Relaxed structures from a DFT study of an N vacancy near the interface of SiO2 on Si3N4

They can include metastable forms and reference structures, such as a clean host or a free molecule. Learned potentials proposed many of the starting structures, and made any amorphous part.

A periodic cell (H22N161O150Si194, charge +2, net moment 1 μB), relaxed in HSE06:
527
Lattice="11.3 11.3 0 -11.3 11.3 0 0.0291 0.0511 25.4063" pbc="T T T"
O 8.416 8.828 0.023
O -5.012 10.204 0.131
O 6.325 10.155 0.138
Si -4.449 8.682 0.212
O -2.326 5.942 0.311
N 1.806 6.517 0.295
Si 6.868 8.631 0.295
Si 3.228 9.746 0.286
Si -8.104 9.783 0.3
O -0.828 10.629 0.34
O 10.476 10.612 0.341
N 1.798 17.81 0.348
N -0.586 7.915 0.393
O -2.29 17.204 0.377
N -0.579 19.19 0.458
Si -1.662 2.285 0.697
Si -1.674 13.585 0.72
N -7.121 8.425 0.797
N 1.675 9.322 0.84
O 4.982 17.279 0.764
O 4.987 5.956 0.856
N 4.195 8.398 0.866
N 1.664 20.609 0.884
O -0.228 2.994 0.991
N 3.781 11.178 1.039
O -0.225 14.272 0.991
Si 6.107 16.148 1.027
Si 1.148 2.07 1.091
N -7.542 11.202 1.087
Si 1.148 13.351 1.054
Si -5.175 16.136 1.123
Si 5.514 10.956 1.24
N -3.018 3.12 1.252
Si -1.304 6.655 1.33
Si -5.809 10.963 1.277
N -3.014 14.424 1.309
Si 3.469 15.172 1.286
Si 3.463 3.891 1.399
Si -1.292 17.928 1.418
N -5.046 12.381 1.644
N 6.263 12.394 1.556
O 2.56 13.877 1.638
O 2.533 2.601 1.721
N 5.082 14.864 1.674
N -4.695 8.024 1.803
N -6.225 14.867 1.781
N -0.102 5.536 1.887
Si 1.52 6.167 1.895
N 6.62 7.997 1.908
Si -0.677 11.16 1.892
Si 10.616 11.155 1.89
N -2.031 12.212 1.875
N 9.263 12.214 1.861
Si 7.762 12.931 2.045
N -0.089 16.82 2.001
Si 1.522 17.462 1.962
Si -3.532 12.928 2.098
N 0.711 12.187 2.208
N 0.651 0.935 2.251
N 2.716 16.29 2.32
N 2.695 5.04 2.412
N -4.205 5.32 2.378
Si -6.286 8.474 2.353
Si 5.039 8.49 2.439
Si 1.32 9.254 2.54
N -4.184 16.613 2.472
Si 1.297 20.526 2.578
Si -5.785 13.503 2.748
Si 5.507 13.51 2.651
Si -3.291 3.93 2.75
N -2.175 7.144 2.821
N -6.118 10.11 2.798
N 5.227 10.146 2.771
Si 3.754 11.07 2.821
Si -3.257 15.219 2.824
Si -3.928 6.961 2.889
N 1.449 7.574 2.947
H -0.998 9.068 2.894
N -0.302 9.804 2.86
Si -7.561 11.085 2.881
N -2.144 18.417 2.921
H -1.031 20.38 2.938
N -0.325 21.106 2.871
Si -3.905 18.246 3.02
N 1.469 18.873 3.08
Si -0.334 4.609 3.298
N -4.225 13.877 3.437
N 7.055 13.885 3.39
Si -0.289 15.882 3.429
H 3.62 18.226 3.443
N -8.93 10.239 3.508
N 2.44 10.185 3.515
N 4.282 12.632 3.537
N -1.801 3.846 3.633
H 3.521 7.274 3.746
N -6.901 7.524 3.666
N -7.024 12.644 3.653
N 0.917 14.697 3.733
N -1.775 15.115 3.723
N 0.872 3.485 3.763
Si 0.777 12.956 3.83
Si 2.398 15.55 3.823
Si 0.684 1.746 3.858
Si 2.325 4.391 3.944
N 4.434 7.684 3.87
H 9.672 12.926 3.937
H -1.526 13.018 4.063
Si -1.687 6.726 4.431
N -0.86 1.328 4.514
N -0.212 5.954 4.487
N -4.472 7.377 4.545
N -0.747 12.525 4.468
Si -1.61 17.971 4.523
Si 1.148 7.002 4.556
N -0.105 17.252 4.626
N 6.854 7.404 4.695
N 2.441 16.979 4.706
Si 1.35 18.214 4.71
N 2.345 5.867 4.856
N 2.026 12.401 4.93
N -9.365 12.497 4.936
N -2.87 5.538 5.04
H 5.682 10.888 5.037
Si 3.554 13.178 5.031
N 3.442 14.834 4.98
N 3.37 3.654 5.087
Si -6.056 7.221 5.121
Si -9.41 10.755 5.089
Si -7.809 13.255 5.117
H 7.413 13.949 5.13
N -2.846 16.809 5.088
Si 2.085 10.66 5.176
H -3.849 13.744 5.178
Si -2.132 4.073 5.342
Si 5.281 7.391 5.34
Si -2.223 15.278 5.437
N 0.499 10.313 5.727
N 0.327 21.709 5.668
N -2.028 7.739 5.799
Si -0.909 11.525 5.773
Si 10.252 11.553 5.779
Si -3.516 6.824 5.872
N -3.199 13.977 5.941
N 8.111 14.128 5.882
Si 3.314 16.288 5.934
N -1.944 18.984 5.885
Si 3.298 5.149 6.019
N 4.879 16.96 5.988
Si -3.444 18.081 5.964
N 4.843 5.833 6.162
N -8.248 10.146 6.236
N -2.311 10.637 6.24
N 1.863 18.981 6.208
H -0.399 5.1 6.341
N 3.416 10.11 6.261
N 8.914 10.556 6.26
Si 4.976 11.132 6.293
H -0.399 16.252 6.341
H -5.759 10.683 6.374
N -6.234 8.27 6.529
N 4.412 12.774 6.491
N -1.053 4.377 6.627
N -1.079 15.561 6.635
N -7.134 12.848 6.67
Si -7.948 8.52 6.781
N 5.351 8.421 6.881
Si -2.005 9.038 6.851
Si -7.025 11.138 6.937
Si -1.863 20.286 6.93
N -0.608 0.818 7.319
N -0.51 12.072 7.316
N 2.306 16.443 7.349
N 2.306 5.217 7.448
N -4.287 6.531 7.36
Si 0.393 10.561 7.415
Si 5.769 16.597 7.403
Si 0.388 21.929 7.364
Si -3.793 13.753 7.521
Si 7.647 14.254 7.455
Si -5.467 16.53 7.467
N -4.176 17.711 7.464
Si 3.906 9.053 7.608
Si 7.845 10.655 7.643
N 6.195 11.16 7.569
N -5.22 14.803 7.606
N -3.596 9.141 7.687
Si -3.275 10.871 7.716
N 6.086 14.814 7.675
Si 1.855 18.064 7.727
Si -4.967 8.127 7.819
N 7.993 8.948 7.921
N -0.569 9.219 7.943
N -4.476 12.137 7.886
Si 4.709 13.671 7.978
N -0.451 20.575 7.97
Si 6.619 7.981 8.053
N -9.671 11.512 8.143
Si -6.596 13.814 8.067
Si -0.958 3.868 8.22
N 1.678 11.424 8.167
N 0.651 14.386 8.242
Si -0.987 15.035 8.218
N 0.603 3.118 8.317
N 3.188 18.973 8.307
Si 0.486 1.439 8.427
Si 0.582 12.726 8.413
N -2.334 2.85 8.483
N 3.314 7.612 8.511
N -2.33 13.968 8.478
Si 1.996 3.985 8.569
Si 2.074 6.486 8.565
Si 2.022 15.307 8.587
N -7.078 10.841 8.668
N 3.347 14.317 8.788
N 4.906 16.819 8.827
N 5.012 5.435 8.95
N 4.025 10.223 8.939
N -8.002 14.359 8.881
N 0.626 18.216 8.94
N 8.482 11.428 9.025
N 0.546 6.972 9.081
Si 5.411 11.197 9.129
N -2.399 11.126 9.17
Si -5.611 11.636 9.206
Si 0.308 19.866 9.314
N -5.656 8.123 9.436
Si 0.103 8.605 9.365
Si -8.695 10.955 9.418
Si 4.317 18.303 9.425
Si 2.501 10.829 9.514
N 5.01 12.795 9.47
Si 9.329 12.807 9.533
N -1.031 4.84 9.634
Si 4.538 6.914 9.599
N 5.861 7.985 9.635
Si -1.866 12.723 9.572
N -1.005 16.083 9.572
H 5.282 16.257 9.58
N -6.183 13.126 9.69
H -5.893 16.127 9.658
N -0.306 1.185 9.947
N 1.529 9.479 9.903
N 1.735 20.828 9.869
N 1.875 5.1 9.988
N -0.186 12.52 9.964
H -1.883 16.136 10.067
N 1.775 16.072 10.118
H -1.821 4.629 10.227
Si 0.306 16.984 10.187
Si 0.216 5.766 10.299
N -4.812 10.615 10.268
Si 3.598 13.479 10.324
N 6.378 10.566 10.353
Si -7.713 13.551 10.407
Si 7.871 11.312 10.642
N -8.921 12.293 10.636
Si -3.229 11.144 10.662
N 2.416 12.22 10.664
Si -5.404 9.108 10.828
N -0.351 19.942 10.891
N -0.505 8.613 10.971
Si 5.942 9.055 10.985
N -2.839 12.84 10.96
N 8.402 12.976 10.954
N 3.907 17.759 11.011
H -2.456 18.297 11.047
N 3.992 6.447 11.147
H -2.551 6.888 11.186
Si 2.996 16.264 11.3
Si 0.613 0.817 11.358
Si 3.025 5.018 11.362
Si 0.647 12.111 11.385
Si 1.091 9.134 11.518
Si 1.211 20.479 11.467
N 3.76 14.697 11.609
N -7.625 14.748 11.687
N -0.075 17.505 11.819
Si -1.278 18.793 11.772
N -0.147 6.179 11.933
Si -1.386 7.456 11.876
O -4.22 8.717 11.904
N -6.799 9.135 11.89
O 7.132 8.709 12.03
N 4.522 9.103 11.999
N 8.68 10.814 12.115
N -2.584 10.727 12.223
Si -7.499 7.599 12.302
N 0.968 10.624 12.289
N -10.351 10.651 12.256
Si 3.784 7.607 12.41
N 2.032 7.932 12.375
Si 9.084 12.498 12.442
N 2.079 19.274 12.38
Si -2.211 12.439 12.481
N -0.507 1.592 12.564
N -0.502 12.842 12.591
O 2.218 5.337 12.733
O 2.292 16.653 12.727
O 5.602 16.017 12.924
Si 1.214 17.858 12.912
Si 1.174 6.555 12.981
Si -3.853 9.912 12.995
Si 7.521 9.961 13.024
N -5.202 11.036 13.003
O -5.722 16.028 12.978
N 6.134 11.043 13.055
Si 4.547 14.787 13.214
Si -6.673 10.21 13.292
Si -6.78 14.806 13.273
N -1.663 19.419 13.323
N -1.684 8.106 13.413
Si 4.668 10.215 13.365
O -8.026 11.089 13.472
O 3.306 11.083 13.524
H -1.117 8.926 13.594
O -3.264 12.922 13.642
O 8.067 12.936 13.648
O -5.9 13.507 13.556
O 5.443 13.515 13.573
H -1.005 20.138 13.605
N -6.634 7.026 13.746
N 4.628 7.018 13.848
Si -9.584 10.724 13.777
Si 1.746 10.71 13.805
Si -5.293 5.928 13.926
O -3.851 6.732 13.923
Si -4.79 12.419 13.93
O -3.871 18.056 13.936
Si 6.545 12.436 13.966
Si -5.301 17.239 13.978
Si 0.111 1.86 14.126
Si 0.124 13.133 14.136
O 1.156 3.08 14.205
O 1.172 14.349 14.196
O 0.893 18.143 14.486
Si -2.87 19.228 14.533
O 3.575 3.698 14.607
O 0.935 6.825 14.562
Si -2.918 7.924 14.582
N -3.74 9.434 14.647
O 0.956 11.826 14.617
O -10.356 11.855 14.589
O 3.592 14.975 14.552
O 1.519 20.696 14.64
O 1.583 9.366 14.651
N 7.659 9.475 14.67
N -6.448 9.527 14.875
N 4.923 9.533 14.938
O -1.065 2.094 15.18
Si -6.768 7.9 15.234
O -1.057 13.383 15.179
Si 4.56 7.921 15.327
O 6.19 16.423 15.328
Si 2.22 3.275 15.431
O -4.917 11.821 15.443
Si 2.251 14.561 15.404
O -5.094 16.43 15.37
Si 1.551 19.3 15.443
Si 1.583 8.001 15.502
O 6.443 11.84 15.48
Si -5.026 10.186 15.625
Si 6.359 10.201 15.66
O 3.068 18.919 15.827
O 3.097 7.661 15.939
O -2.238 7.778 16.031
O -2.174 19.041 15.971
O 2.425 13.157 16.242
O -5.642 7.38 16.305
O -8.901 13.165 16.251
O 1.525 4.37 16.45
O 5.699 7.391 16.37
O 1.562 15.657 16.432
Si -4.967 5.943 16.716
Si -1.074 1.971 16.788
O -0.796 5.814 16.845
Si -1.058 13.271 16.786
O -0.748 17.108 16.824
Si -4.928 17.249 16.756
O 0.814 8.246 16.881
O 0.828 19.542 16.856
O -5.168 9.966 17.23
O 8.739 12.844 17.172
O -2.552 12.86 17.157
Si -1.966 18.074 17.249
O 0.077 0.963 17.277
O -3.479 6.059 17.35
Si -2.015 6.779 17.28
O 6.21 9.979 17.265
O 0.09 12.257 17.273
O -3.428 17.357 17.347
Si 0.202 4.664 17.392
Si -9.619 12.193 17.392
Si 1.695 12.189 17.381
Si 0.242 15.957 17.377
O -0.738 3.371 17.472
O -9.344 10.574 17.485
O 1.969 10.568 17.488
O -0.705 14.668 17.465
O 5.454 16.422 17.747
O -5.81 16.447 17.799
Si 1.22 9.249 18.108
Si 1.207 20.546 18.089
O -6.622 14.111 18.406
O 4.688 14.09 18.398
Si -3.326 13.094 18.544
Si -5.469 10.78 18.609
Si 5.848 10.777 18.64
Si 7.973 13.099 18.563
O -4.025 14.551 18.606
O 7.278 14.561 18.599
O -1.649 7.493 18.699
O -0.207 9.684 18.736
O -4.457 12 18.686
O 6.836 12.016 18.742
O -9.038 12.874 18.741
O 2.271 12.867 18.735
Si 5.8 15.214 18.749
O -1.625 18.795 18.671
O -0.219 20.982 18.728
O -6.92 11.477 18.754
O 4.388 11.46 18.764
Si -5.493 15.214 18.777
O 0.591 5.051 18.893
O 0.608 16.356 18.883
Si -7.474 12.949 19.147
Si 3.832 12.938 19.147
O 2.105 8.387 19.182
O 2.085 19.699 19.179
Si -1.322 8.844 19.56
Si -1.324 20.134 19.559
O -2.243 12.807 19.696
O 9.055 12.808 19.717
O 8.553 9.55 19.799
O -2.736 9.584 19.77
O 6.033 9.838 19.949
O -5.263 9.851 19.923
O 3.845 6.55 20.227
O -5.547 15.915 20.223
O 5.739 15.943 20.181
O 3.82 17.875 20.207
Si 0.743 4.957 20.495
Si 2.512 7.46 20.469
Si 0.728 16.268 20.488
Si 2.487 18.777 20.47
O 1.846 3.803 20.742
O -7.381 13.399 20.693
O 3.91 13.406 20.689
O 1.827 15.111 20.74
Si -3.928 9.863 20.844
O 1.314 6.433 20.902
Si 7.364 9.838 20.877
O 1.295 17.743 20.901
Si 4.842 5.609 21.115
O -0.689 8.769 21.063
Si 4.825 16.928 21.076
O -0.695 20.05 21.066
Si -2.326 12.308 21.231
Si 8.961 12.292 21.247
O -0.644 4.539 21.279
O -0.665 15.863 21.273
Si 3.136 3.234 21.531
O -3.625 11.341 21.483
O 7.661 11.326 21.499
Si 3.127 14.55 21.516
O -1.045 11.395 21.591
O 10.225 11.363 21.619
O 2.878 8.457 21.702
O 2.843 19.768 21.714
O 3.991 4.535 21.99
O 5.782 6.539 22.019
O -5.536 6.565 21.972
O -4.041 8.737 22
O 7.244 8.724 22.047
O -2.351 13.724 22.02
O 8.96 13.706 22.041
O 3.985 15.854 21.957
Si -0.445 9.997 22.124
Si -0.48 21.262 22.151
O 1.137 10.293 22.35
Si -1.263 3.555 22.449
O -10.207 10.283 22.381
Si -1.282 14.875 22.445
O -8.643 13.749 22.836
O 2.652 13.789 22.834
Si -4.512 7.434 22.852
Si 6.796 7.414 22.911
Si 2.198 9.223 22.937
O -0.023 2.703 23.017
Si -9.132 9.227 22.96
O -0.035 14.016 22.986
O -3.235 6.509 23.239
O -3.219 17.806 23.307
O -1.162 9.53 23.491
O -1.194 20.772 23.518
Si 1.404 2.951 23.688
O -1.989 4.346 23.667
O 1.481 4.627 23.737
Si 1.382 14.275 23.67
O -2.002 15.637 23.687
O 1.425 15.955 23.749
O 1.267 8.18 23.762
O 1.258 19.475 23.802
O 3.714 6.556 24.027
O 3.249 9.808 24.043
O 3.65 17.9 23.991
O -8.106 9.863 24.058
Si -2.992 5.386 24.386
N -5.205 7.835 24.372
N 6.117 7.789 24.448
Si -2.981 16.674 24.452
Si 2.559 5.522 24.565
Si 2.521 16.848 24.56
H -1.71 1.822 24.741
H -1.754 13.144 24.757
O 1.48 1.923 24.941
O 1.454 13.219 24.899
O -4.402 4.793 24.975
Si -6.616 7.223 25.11
Si -1.355 9.321 25.069
O -4.394 16.097 25.059
Si -1.353 20.581 25.109
Si 4.704 7.185 25.184
O 3.349 15.585 25.151
O 3.333 4.281 25.256
O -2.873 8.931 25.335
Si 1.072 8.036 25.35
Si 1.07 19.324 25.392
